Relaxed crystal structures

NaFeW2O8 (P2/c), relaxed in r2SCAN+U:
{"group": "P2/c", "cell": {"a": 9.878, "b": 5.761, "c": 4.961, "beta": 90.48}, "sites": [["Na", "2e", 0, 0.1915, 0.25], ["Fe", "2f", 0.5, 0.1686, 0.25], ["W", "4g", 0.262, 0.3165, 0.7415], ["O", "4g", 0.1449, 0.1204, 0.6185], ["O", "4g", 0.17, 0.4114, 0.0495], ["O", "4g", 0.3744, 0.3762, 0.4274], ["O", "4g", 0.3902, 0.1247, 0.908]]}

MnFeW2O8 (P2/c), relaxed in r2SCAN+U:
{"group": "P2/c", "cell": {"a": 9.587, "b": 5.725, "c": 4.998, "beta": 90.65}, "sites": [["Mn", "2e", 0, 0.183, 0.25], ["Fe", "2f", 0.5, 0.1711, 0.25], ["W", "4g", 0.2521, 0.3198, 0.7442], ["O", "4g", 0.1251, 0.1243, 0.6032], ["O", "4g", 0.1462, 0.398, 0.0527], ["O", "4g", 0.3568, 0.39, 0.4302], ["O", "4g", 0.3781, 0.1262, 0.8914]]}

MnFe(PO4)2 (Pmc21), relaxed in r2SCAN+U:
{"group": "Pmc2_1", "cell": {"a": 5.86, "b": 4.799, "c": 9.74}, "sites": [["Fe", "2a", 0, 0.6913, 0.275], ["Mn", "2b", 0.5, 0.8283, 0.7156], ["P", "2a", 0, 0.1412, 0.0908], ["P", "2b", 0.5, 0.3514, 0.902], ["O", "2a", 0, 0.4513, 0.117], ["O", "2b", 0.5, 0.0356, 0.8771], ["O", "2a", 0, 0.9197, 0.4385], ["O", "2b", 0.5, 0.6023, 0.5574], ["O", "4c", 0.203, -0.0087, 0.1649], ["O", "4c", 0.294, 0.4964, 0.8321]]}

MnFeRe2O8 (P-1), relaxed in r2SCAN+U:
{"group": "P-1", "cell": {"a": 9.489, "b": 5.583, "c": 5.123, "alpha": 91.88, "beta": 92.49, "gamma": 90.42}, "sites": [["Mn", "2i", 0.0012, 0.1723, 0.2484], ["Fe", "2i", 0.5023, 0.1638, 0.248], ["Re", "2i", 0.2606, 0.3343, 0.739], ["Re", "2i", 0.2437, 0.6653, 0.2525], ["O", "2i", 0.1233, 0.1397, 0.611], ["O", "2i", 0.1188, 0.8727, 0.1039], ["O", "2i", 0.1548, 0.3893, 0.0699], ["O", "2i", 0.1419, 0.6105, 0.5526], ["O", "2i", 0.3614, 0.3802, 0.4348], ["O", "2i", 0.3492, 0.616, 0.9155], ["O", "2i", 0.3842, 0.1297, 0.8943], ["O", "2i", 0.3802, 0.8586, 0.3835]]}

MnFeCr2O8 (Pmma), relaxed in r2SCAN+U:
{"group": "Pmma", "cell": {"a": 6.473, "b": 5.526, "c": 8.376}, "sites": [["Fe", "2a", 0, 0, 0], ["Mn", "2d", 0, 0.5, 0.5], ["Cr", "2e", 0.25, 0, 0.3553], ["Cr", "2f", 0.25, 0.5, 0.86], ["O", "4i", 0.0471, 0, 0.2427], ["O", "4j", 0.047, 0.5, 0.7483], ["O", "4k", 0.25, 0.2507, 0.4704], ["O", "4k", 0.25, 0.246, 0.9725]]}

MnFeRe2O8 (Cm), relaxed in r2SCAN+U:
{"group": "Cm", "cell": {"a": 9.538, "b": 5.793, "c": 4.789, "beta": 93.18}, "sites": [["Mn", "2a", 0.259, 0, 0.483], ["Fe", "2a", 0.7284, 0, 0.5019], ["Re", "4b", -0.0075, 0.2279, -0.0067], ["O", "2a", 0.0997, 0, 0.7884], ["O", "2a", 0.4033, 0, 0.1678], ["O", "2a", 0.8859, 0, 0.2015], ["O", "2a", 0.5784, 0, 0.8143], ["O", "4b", 0.1302, 0.2439, 0.2756], ["O", "4b", 0.8521, 0.2353, 0.7155]]}

MnFeRe2O8 (P-1), relaxed in r2SCAN+U:
{"group": "P-1", "cell": {"a": 9.631, "b": 5.563, "c": 4.99, "alpha": 88.76, "beta": 93.12, "gamma": 91.15}, "sites": [["Mn", "2i", 0.0054, 0.1518, 0.238], ["Fe", "2i", 0.505, 0.1423, 0.2398], ["Re", "2i", 0.2645, 0.3591, 0.7168], ["Re", "2i", 0.2395, 0.6395, 0.2743], ["O", "2i", 0.1297, 0.153, 0.6075], ["O", "2i", 0.1207, 0.861, 0.1101], ["O", "2i", 0.1562, 0.3824, 0.0757], ["O", "2i", 0.1275, 0.6256, 0.5718], ["O", "2i", 0.3749, 0.3671, 0.4159], ["O", "2i", 0.3467, 0.6184, 0.9122], ["O", "2i", 0.3818, 0.1373, 0.8859], ["O", "2i", 0.3728, 0.845, 0.3849]]}

FeCrV2O8 (Pmma), relaxed in r2SCAN+U:
{"group": "Pmma", "cell": {"a": 6.098, "b": 5.587, "c": 8.259}, "sites": [["Fe", "2a", 0, 0, 0], ["Cr", "2d", 0, 0.5, 0.5], ["V", "2e", 0.25, 0, 0.3592], ["V", "2f", 0.25, 0.5, 0.8546], ["O", "4i", 0.0321, 0, 0.2399], ["O", "4j", 0.0316, 0.5, 0.7353], ["O", "4k", 0.25, 0.2668, 0.4789], ["O", "4k", 0.25, 0.2373, 0.9769]]}

FeVSb2O8 (Imm2), relaxed in r2SCAN+U:
{"group": "Imm2", "cell": {"a": 6.542, "b": 6.535, "c": 6.209}, "sites": [["Fe", "2a", 0, 0, 0], ["Sb", "2a", 0, 0, 0.5136], ["V", "2b", 0, 0.5, 0.7495], ["Sb", "2b", 0, 0.5, 0.2648], ["O", "4c", 0.3038, 0, 0.0028], ["O", "4c", 0.3075, 0, 0.5135], ["O", "4d", 0, 0.1925, 0.264], ["O", "4d", 0, 0.199, 0.7506]]}

Mn2FeReO8 (P2), relaxed in r2SCAN+U:
{"group": "P2", "cell": {"a": 4.56, "b": 5.585, "c": 4.962, "beta": 88.57}, "sites": [["Mn", "1a", 0, 0.175, 0], ["Fe", "1b", 0, 0.8647, 0.5], ["Mn", "1c", 0.5, 0.7124, 0], ["Re", "1d", 0.5, 0.3821, 0.5], ["O", "2e", 0.2524, 0.1749, 0.3561], ["O", "2e", 0.2187, 0.9322, 0.8279], ["O", "2e", 0.2659, 0.4217, 0.8112], ["O", "2e", 0.2885, 0.6559, 0.3261]]}

MnFeRe2O8 (P1), relaxed in r2SCAN+U:
{"group": "P1", "cell": {"a": 4.739, "b": 5.583, "c": 5.126, "alpha": 91.98, "beta": 92.4, "gamma": 90.29}, "sites": [["Mn", "1a", 0.003, 0.17, 0.248], ["Fe", "1a", 0.997, 0.8384, 0.75], ["Re", "1a", 0.5189, 0.3399, 0.7439], ["Re", "1a", 0.482, 0.6698, 0.258], ["O", "1a", 0.2437, 0.1471, 0.6153], ["O", "1a", 0.2336, 0.8728, 0.1018], ["O", "1a", 0.3075, 0.3911, 0.0803], ["O", "1a", 0.2787, 0.6236, 0.5618], ["O", "1a", 0.7201, 0.3911, 0.4424], ["O", "1a", 0.6969, 0.617, 0.9215], ["O", "1a", 0.7646, 0.127, 0.8927], ["O", "1a", 0.7581, 0.8617, 0.3861]]}

FeVSb2O8 (Pmm2), relaxed in r2SCAN+U:
{"group": "Pmm2", "cell": {"a": 6.539, "b": 6.539, "c": 6.208}, "sites": [["Fe", "1a", 0, 0, 0], ["Fe", "1c", 0.5, 0, 0.2481], ["V", "1b", 0, 0.5, 0.7511], ["V", "1d", 0.5, 0.5, 0.4994], ["Sb", "1a", 0, 0, 0.5144], ["Sb", "1b", 0, 0.5, 0.2648], ["Sb", "1c", 0.5, 0, 0.7642], ["Sb", "1d", 0.5, 0.5, 0.0144], ["O", "2e", 0.3025, 0, 0.0016], ["O", "2e", 0.307, 0, 0.5148], ["O", "2f", 0.198, 0.5, 0.5033], ["O", "2f", 0.1919, 0.5, 0.0133], ["O", "2g", 0, 0.1923, 0.2651], ["O", "2g", 0, 0.1994, 0.7512], ["O", "2h", 0.5, 0.3073, 0.7633], ["O", "2h", 0.5, 0.304, 0.2529]]}

FeVSb2O8 (P2), relaxed in r2SCAN+U:
{"group": "P2", "cell": {"a": 4.565, "b": 5.618, "c": 5.093, "beta": 90.84}, "sites": [["Sb", "1a", 0, 0.172, 0], ["Fe", "1b", 0, 0.845, 0.5], ["V", "1c", 0.5, 0.6911, 0], ["Sb", "1d", 0.5, 0.377, 0.5], ["O", "2e", 0.2365, 0.1422, 0.3322], ["O", "2e", 0.2273, 0.914, 0.8338], ["O", "2e", 0.2651, 0.4096, 0.8323], ["O", "2e", 0.2738, 0.6347, 0.3294]]}
